Relaxed structures from a DFT study of these cases:
- Ge in place of one Ni atom 0.2 Å below the Al/Ni-terminated NiAl(110) surface
- Ge in place of one Ni atom 2.1 Å below the Al/Ni-terminated NiAl(110) surface
- Ge in place of one Ni atom 4.2 Å below the Al/Ni-terminated NiAl(110) surface

They can include metastable forms, forms that only their symmetry keeps from distorting, and reference structures, such as a clean host or a free molecule. Many lattices were held, and may come from another functional. Learned potentials proposed many of the starting structures, and made any amorphous part.

A slab (36 Al, 1 Ge and 35 Ni atoms), relaxed in rev-vdW-DF2 with the first 24 atoms held:
72
Lattice="8.6358 0 0 -2.8786 8.1419 0 0 0 23.7" pbc="T T F"
Ni 0 0 5.5
Al 6.237 0.678 5.5
Ni 3.838 1.357 5.5
Al 1.439 2.035 5.5
Ni -0.96 2.714 5.5
Al 5.277 3.392 5.5
Ni 2.879 4.071 5.5
Al 0.48 4.75 5.5
Ni -1.919 5.428 5.5
Al 4.318 6.106 5.5
Ni 1.919 6.785 5.5
Al -0.48 7.463 5.5
Al 4.318 0 7.535
Ni 1.919 0.678 7.535
Al -0.48 1.357 7.535
Ni 5.757 2.035 7.535
Al 3.358 2.714 7.535
Ni 0.959 3.392 7.535
Al -1.439 4.071 7.535
Ni 4.798 4.75 7.535
Al 2.399 5.428 7.535
Ni 0 6.106 7.535
Al -2.399 6.785 7.535
Ni 3.838 7.463 7.535
Al 6.236 0.68 9.558
Ni 3.836 1.355 9.56
Al 1.439 2.035 9.577
Ni -0.957 2.716 9.561
Al 5.278 3.39 9.558
Ni 2.885 4.072 9.572
Al 0.482 4.749 9.578
Ni -1.913 5.428 9.563
Al 4.318 6.106 9.556
Ni 1.913 6.785 9.563
Al -0.481 7.463 9.578
Ni 5.751 8.14 9.573
Al 4.315 0.004 11.595
Ni 1.916 0.678 11.627
Al -0.473 1.364 11.607
Ni 5.758 2.036 11.58
Al 3.352 2.707 11.606
Ni 0.963 3.392 11.628
Al -1.435 4.067 11.596
Ni 4.783 4.742 11.574
Al 2.396 5.427 11.602
Ni 0.001 6.106 11.637
Al -2.394 6.785 11.602
Ni 3.853 7.471 11.574
Ni 0.024 0.003 13.643
Al 6.257 0.699 13.6
Ni 3.817 1.333 13.637
Ni -0.936 2.739 13.639
Al 5.259 3.373 13.6
Ni 2.854 4.065 13.643
Ni 6.695 5.406 13.593
Al 4.318 6.105 13.605
Ni 1.942 6.808 13.592
Al 1.44 2.032 13.671
Al 0.474 4.789 13.682
Al -0.472 7.424 13.68
Ni 4.814 4.711 15.524
Ni 3.822 7.5 15.523
Ni 1.928 0.645 15.6
Ni 5.76 2.039 15.55
Ni 0.956 3.413 15.595
Al 4.388 0.052 15.732
Al 7.135 4.026 15.732
Al 2.497 5.444 15.716
Al 6.134 6.768 15.719
Al -0.473 1.362 15.783
Al 3.354 2.707 15.783
Ge -0.004 6.123 16.393

A slab (36 Al, 1 Ge and 35 Ni atoms), relaxed in rev-vdW-DF2 with the first 24 atoms held:
72
Lattice="8.6358 0 0 -2.8786 8.1419 0 0 0 23.7" pbc="T T F"
Ni 0 0 5.5
Al 6.237 0.678 5.5
Ni 3.838 1.357 5.5
Al 1.439 2.035 5.5
Ni -0.96 2.714 5.5
Al 5.277 3.392 5.5
Ni 2.879 4.071 5.5
Al 0.48 4.75 5.5
Ni -1.919 5.428 5.5
Al 4.318 6.106 5.5
Ni 1.919 6.785 5.5
Al -0.48 7.463 5.5
Al 4.318 0 7.535
Ni 1.919 0.678 7.535
Al -0.48 1.357 7.535
Ni 5.757 2.035 7.535
Al 3.358 2.714 7.535
Ni 0.959 3.392 7.535
Al -1.439 4.071 7.535
Ni 4.798 4.75 7.535
Al 2.399 5.428 7.535
Ni 0 6.106 7.535
Al -2.399 6.785 7.535
Ni 3.838 7.463 7.535
Ni 0 0 9.565
Al 6.235 0.676 9.572
Ni 3.842 1.348 9.556
Al 1.439 2.03 9.562
Ni 7.672 2.711 9.56
Al 5.278 3.388 9.562
Ni 2.879 4.071 9.586
Al 0.479 4.754 9.563
Ni -1.915 5.431 9.56
Al 4.318 6.112 9.562
Ni 1.916 6.794 9.557
Al -0.477 7.465 9.572
Al 4.318 0.001 11.627
Ni 1.932 0.689 11.61
Al 8.144 1.341 11.598
Ni 5.742 2.033 11.613
Al 3.362 2.716 11.59
Ni 0.911 3.37 11.558
Al -1.438 4.072 11.595
Ni 4.846 4.771 11.558
Al 2.396 5.424 11.593
Ni 0.017 6.11 11.615
Al -2.387 6.8 11.598
Ni 3.825 7.452 11.612
Ni 3.83 1.397 13.646
Al 1.397 1.962 13.641
Ni -0.916 2.691 13.627
Al 5.381 3.375 13.64
Al 0.38 4.767 13.643
Ni 6.673 5.452 13.627
Al 4.355 6.174 13.643
Ni 1.924 6.752 13.644
Ni 5.755 8.139 13.647
Al 6.224 0.674 13.658
Al -0.468 7.468 13.658
Ge 2.881 4.061 13.944
Ni 1.921 0.674 15.602
Ni 5.765 2.037 15.597
Ni 1.022 3.413 15.583
Ni 4.734 4.722 15.583
Ni -0.011 6.106 15.596
Ni 3.832 7.466 15.6
Al 4.317 0 15.76
Al -0.475 1.365 15.791
Al -1.439 4.07 15.777
Al 6.228 6.774 15.791
Al 3.401 2.595 16.119
Al 2.353 5.543 16.108

A slab (36 Al, 1 Ge and 35 Ni atoms), relaxed in rev-vdW-DF2 with the first 24 atoms held:
72
Lattice="8.6358 0 0 -2.8786 8.1419 0 0 0 23.7" pbc="T T F"
Ni 0 0 5.5
Al 6.237 0.678 5.5
Ni 3.838 1.357 5.5
Al 1.439 2.035 5.5
Ni -0.96 2.714 5.5
Al 5.277 3.392 5.5
Ni 2.879 4.071 5.5
Al 0.48 4.75 5.5
Ni -1.919 5.428 5.5
Al 4.318 6.106 5.5
Ni 1.919 6.785 5.5
Al -0.48 7.463 5.5
Al 4.318 0 7.535
Ni 1.919 0.678 7.535
Al -0.48 1.357 7.535
Ni 5.757 2.035 7.535
Al 3.358 2.714 7.535
Ni 0.959 3.392 7.535
Al -1.439 4.071 7.535
Ni 4.798 4.75 7.535
Al 2.399 5.428 7.535
Ni 0 6.106 7.535
Al -2.399 6.785 7.535
Ni 3.838 7.463 7.535
Al 4.312 6.107 9.55
Al 6.235 0.681 9.563
Ni 3.83 1.365 9.571
Al 1.441 2.027 9.566
Ni -0.95 2.717 9.57
Al 5.276 3.385 9.552
Ni 2.874 4.066 9.577
Al 0.476 4.758 9.564
Ni 6.705 5.428 9.575
Ni 1.921 6.779 9.565
Al -0.48 7.462 9.577
Ni 5.755 8.138 9.571
Ni 4.812 4.753 11.548
Ni 1.927 0.688 11.624
Al 8.145 1.351 11.603
Ni 5.74 2.047 11.587
Al 3.339 2.75 11.644
Ni 0.928 3.383 11.568
Al 7.194 4.071 11.599
Al 2.405 5.392 11.633
Ni 0.016 6.103 11.629
Al -2.388 6.792 11.609
Ni 3.831 7.447 11.573
Al 1.441 8.138 11.588
Ni 0.004 0.006 13.623
Al 6.255 0.687 13.613
Ni 3.838 1.312 13.599
Al 1.46 2.09 13.626
Ni -0.946 2.74 13.625
Al 5.227 3.411 13.604
Al 0.542 4.735 13.625
Ni -1.913 5.409 13.624
Al 4.284 6.052 13.577
Ni 1.904 6.819 13.613
Al -0.488 7.454 13.673
Ni 5.747 2.083 15.525
Ni 3.82 7.392 15.519
Ni 1.905 0.735 15.631
Ni 0.951 3.405 15.601
Ni 4.773 4.764 15.577
Al 4.382 0.056 15.681
Al 8.118 1.342 15.744
Al 3.358 2.742 15.673
Ni 0.044 6.077 15.664
Al 6.191 6.773 15.663
Al 7.172 4.074 15.755
Ge 2.411 5.385 15.769
Al -0.513 7.512 17.509

A slab (36 Al, 1 Ge and 35 Ni atoms), relaxed in rev-vdW-DF2 with the first 24 atoms held:
72
Lattice="8.6358 0 0 -2.8786 8.1419 0 0 0 23.7" pbc="T T F"
Ni 0 0 5.5
Al 6.237 0.678 5.5
Ni 3.838 1.357 5.5
Al 1.439 2.035 5.5
Ni -0.96 2.714 5.5
Al 5.277 3.392 5.5
Ni 2.879 4.071 5.5
Al 0.48 4.75 5.5
Ni -1.919 5.428 5.5
Al 4.318 6.106 5.5
Ni 1.919 6.785 5.5
Al -0.48 7.463 5.5
Al 4.318 0 7.535
Ni 1.919 0.678 7.535
Al -0.48 1.357 7.535
Ni 5.757 2.035 7.535
Al 3.358 2.714 7.535
Ni 0.959 3.392 7.535
Al -1.439 4.071 7.535
Ni 4.798 4.75 7.535
Al 2.399 5.428 7.535
Ni 0 6.106 7.535
Al -2.399 6.785 7.535
Ni 3.838 7.463 7.535
Al 5.294 3.357 9.525
Al 4.302 6.142 9.526
Al 6.237 0.679 9.606
Ni 3.846 1.36 9.571
Al 1.433 2.028 9.569
Ni 7.673 2.712 9.578
Ni 2.864 4.064 9.561
Al 0.48 4.75 9.569
Ni -1.905 5.435 9.561
Ni 1.923 6.787 9.578
Al -0.474 7.471 9.569
Ni 5.749 8.139 9.572
Al 4.324 0.003 11.625
Ni 1.919 0.678 11.628
Al 8.15 1.355 11.625
Al 3.329 2.625 11.621
Ni 1.022 3.375 11.623
Al -1.328 4.034 11.621
Al 2.288 5.466 11.621
Ni -0.062 6.124 11.623
Al -2.369 6.874 11.621
Ni 5.763 2.051 11.664
Ge 4.797 4.749 11.723
Ni 3.833 7.449 11.664
Ni 2.912 4.087 13.627
Ni 6.684 5.412 13.627
Ni 8.63 0.015 13.663
Al 6.237 0.679 13.707
Ni 3.845 1.343 13.663
Al 1.448 2.042 13.686
Ni -0.951 2.705 13.656
Al 0.48 4.75 13.679
Ni 1.911 6.795 13.657
Al -0.488 7.458 13.686
Al 5.308 3.308 13.836
Al 4.288 6.192 13.835
Ni 1.919 0.679 15.606
Ni 0.952 3.403 15.611
Ni 4.798 4.75 15.648
Ni 0.008 6.097 15.611
Ni 5.778 1.968 15.717
Ni 3.817 7.531 15.717
Al -0.452 1.37 15.842
Al 3.347 2.714 15.824
Al -1.437 4.074 15.828
Al 2.397 5.425 15.827
Al -2.387 6.786 15.824
Al 1.412 8.13 15.842
